Relaxed surfaces of Cu2CdSiS4 (I-42m)

Miller indices refer to the conventional cell with roughly a = 5.5 Å, c = 10.2 Å. A slab's termination, or an adsorbate's site, needn't be the most stable one. Unless it was free, the lattice is the bulk crystal's, which may come from another functional.

A (001) slab (3 Cd, 6 Cu, 12 S and 3 Si atoms), relaxed in r2SCAN:
24
Lattice="5.4568 0 0 0 5.4568 0 0 0 29.7592" pbc="T T F"
Cu 0 2.728 8.207
S 3.779 1.439 8.375
S 1.678 4.018 8.375
Cd 0 0 9.709
Si 2.728 2.728 9.746
S 1.529 1.54 11.083
S 3.928 3.917 11.083
Cu 2.728 0 12.311
Cu 0 2.728 12.318
S 4.263 1.192 13.552
S 1.194 4.265 13.552
Si 0 0 14.88
Cd 2.728 2.728 14.88
S 1.194 1.192 16.207
S 4.263 4.265 16.207
Cu 2.728 0 17.448
Cu 0 2.728 17.441
S 3.928 1.54 18.676
S 1.529 3.917 18.676
Cd 0 0 20.05
Si 2.728 2.728 20.013
S 1.678 1.439 21.384
S 3.779 4.018 21.384
Cu 0 2.728 21.552

A (001) slab (3 Cd, 6 Cu, 12 S and 3 Si atoms), relaxed in r2SCAN with the first 8 atoms held:
24
Lattice="5.4568 0 0 0 5.4568 0 0 0 28.5236" pbc="T T F"
Cu 2.728 0 12.316
Cu 0 2.728 12.316
S 3.921 1.536 13.552
S 1.536 3.921 13.552
Cd 0 0 14.88
Si 2.728 2.728 14.88
S 1.536 1.536 16.207
S 3.921 3.921 16.207
Cu 2.728 0 7.508
Cu 0 2.728 7.508
S 4.271 1.186 8.298
S 1.186 4.271 8.298
Cd 2.728 2.728 9.682
Si 0 0 9.787
S 1.213 1.213 11.044
S 4.244 4.244 11.044
Cu 2.728 0 17.539
Cu 0 2.728 17.539
S 4.248 1.209 18.686
S 1.209 4.248 18.686
Si 0 0 20.071
Cd 2.728 2.728 20.24
S 1.159 1.159 21.353
S 4.298 4.298 21.353
